Relaxed structures from a DFT study of interstitial N next to interstitial O in SiC (P63mc); 4H polytype

They can include metastable forms, forms that only their symmetry keeps from distorting, and reference structures, such as a clean host or a free molecule. Many lattices were held, and may come from another functional. Learned potentials proposed many of the starting structures, and made any amorphous part.

A supercell with the defect (80 C, 1 N, 1 O and 80 Si atoms, net moment 1 μB), relaxed in HSE06:
162
Lattice="-6.1558 10.6622 0 7.6948 -2.6655 -10.0772 -12.3116 -5.3311 0" pbc="T T T"
Si -6.226 -0.083 -10.054
Si -3.076 -0.051 -10.066
Si 1.543 2.654 -10.073
Si 3.06 5.322 -10.075
Si 0.055 -0.067 -10.047
Si -4.798 2.451 -9.922
Si -1.365 2.459 -9.92
C -6.156 -5.331 -8.198
C -3.073 -5.334 -8.2
C -7.707 -2.672 -8.194
C -4.619 -2.663 -8.204
C -1.529 -2.669 -8.198
C 1.547 -2.673 -8.187
C 4.62 -2.667 -8.198
C -9.245 -0.005 -8.183
C -6.188 -0.019 -8.168
C -3.073 -0.01 -8.18
C 0.024 -0.02 -8.156
C 3.078 -0.005 -8.189
C -10.776 2.663 -8.195
C -7.703 2.654 -8.191
C 1.54 2.658 -8.177
C -6.147 5.326 -8.2
C -3.073 5.308 -8.222
C -0.004 5.328 -8.189
C -4.651 2.631 -8.101
C -1.506 2.635 -8.098
Si -4.617 -6.221 -7.57
Si -3.075 -3.55 -7.582
Si 0.003 -3.56 -7.561
Si -6.161 -3.549 -7.579
Si -4.628 -0.886 -7.57
Si 4.613 -0.892 -7.57
Si -9.245 1.774 -7.553
Si 3.08 1.768 -7.551
Si -7.69 4.433 -7.575
Si -4.625 4.435 -7.557
Si -1.528 4.437 -7.553
Si 1.534 4.438 -7.551
Si -3.072 7.106 -7.557
Si 0 7.11 -7.557
Si -7.715 -0.904 -7.542
Si -1.531 -0.9 -7.55
Si 1.554 -0.903 -7.537
Si -6.2 1.749 -7.506
Si 0.035 1.748 -7.5
Si -3.079 1.751 -7.523
C -7.71 -6.227 -5.691
C -9.234 -3.558 -5.656
C -6.161 -3.533 -5.698
C -3.077 -3.533 -5.701
C -10.778 -0.889 -5.656
C -7.708 -0.889 -5.651
C -4.623 -0.855 -5.693
C -1.538 -0.886 -5.656
C -12.312 1.781 -5.664
C -9.242 1.782 -5.659
C -7.681 4.437 -5.694
C -4.613 4.445 -5.666
C -1.541 4.446 -5.662
C -10.774 4.452 -5.682
C -6.156 7.107 -5.665
C -3.075 7.102 -5.666
C 1.543 -0.896 -5.648
C -6.177 1.779 -5.634
C -3.078 1.781 -5.644
C 0.013 1.768 -5.626
Si -6.18 -5.317 -5.102
Si -4.618 -2.626 -5.104
Si -9.21 5.347 -5.103
Si -9.231 -5.335 -5.033
Si -10.764 -2.663 -5.023
Si -7.695 -2.664 -5.038
Si -1.54 -2.664 -5.045
Si -12.312 0.008 -5.035
Si -9.24 0.007 -5.031
Si -6.165 0.005 -5.036
Si -3.08 0.007 -5.041
Si 0.005 -0.009 -5.023
Si -13.847 2.671 -5.032
Si -10.776 2.679 -5.03
Si -7.71 2.677 -5.021
Si -4.624 2.669 -5.034
Si -1.534 2.669 -5.031
Si -6.156 5.331 -5.042
Si -3.077 5.331 -5.035
Si -4.615 7.99 -5.035
C -4.615 -2.587 -3.255
C -12.387 5.382 -3.262
C -9.161 5.384 -3.262
C -6.161 0.023 -3.154
C -3.075 0.024 -3.156
C -9.242 -5.33 -3.142
C -10.768 -2.66 -3.14
C -7.698 -2.651 -3.144
C -12.313 0.007 -3.148
C -9.236 0.01 -3.144
C 0 0.002 -3.139
C -13.843 2.679 -3.145
C -10.775 2.675 -3.145
C -7.712 2.689 -3.138
C -4.62 2.677 -3.148
C -1.535 2.676 -3.147
C -6.149 5.335 -3.148
C -3.076 5.335 -3.15
C -7.69 8.011 -3.149
C -4.617 7.994 -3.148
Si -10.773 6.273 -2.725
Si -6.151 -1.751 -2.55
Si -3.078 -1.751 -2.553
Si -10.772 -4.441 -2.519
Si -7.698 -4.435 -2.538
Si -12.307 -1.768 -2.52
Si -9.23 -1.766 -2.517
Si -13.851 0.9 -2.523
Si -10.773 0.904 -2.524
Si -7.698 0.912 -2.522
Si -4.618 0.902 -2.526
Si -1.534 0.902 -2.524
Si -15.385 3.549 -2.52
Si -12.29 3.612 -2.486
Si -9.261 3.617 -2.484
Si -6.166 3.557 -2.518
Si -3.078 3.56 -2.521
Si -7.692 6.23 -2.54
Si -4.615 6.219 -2.521
Si -6.154 8.888 -2.518
O -10.778 4.805 -1.662
N -10.764 6.805 -0.978
C -10.77 -4.451 -0.624
C -12.302 -1.781 -0.627
C -9.219 -1.796 -0.624
C -6.175 -1.718 -0.641
C -3.043 -1.7 -0.642
C -13.878 0.84 -0.626
C -10.769 0.859 -0.627
C -7.683 0.865 -0.625
C -4.612 0.898 -0.626
C -1.52 0.911 -0.63
C -12.407 3.415 -0.57
C -9.145 3.428 -0.57
C -15.41 3.535 -0.621
C -6.145 3.547 -0.617
C -3.078 3.542 -0.626
C -13.825 6.189 -0.615
C -7.723 6.197 -0.613
C -4.626 6.213 -0.623
C -6.168 8.874 -0.623
C -10.774 5.536 -0.51
Si -13.84 -2.657 -0.007
Si -10.767 -2.673 -0.008
Si -7.674 -2.676 -0.007
Si -12.316 -0.012 -0.012
Si -9.224 -0.017 -0.008
Si -6.159 0.024 -0.003
Si -3.053 0.048 -0.009
Si -4.611 2.666 -0.002
Si -15.403 5.312 -0.003
Si -3.096 5.306 -0.004
Si -7.711 7.994 -0.001
Si -10.764 8.221 -0.009
Si -6.157 10.657 -0.005
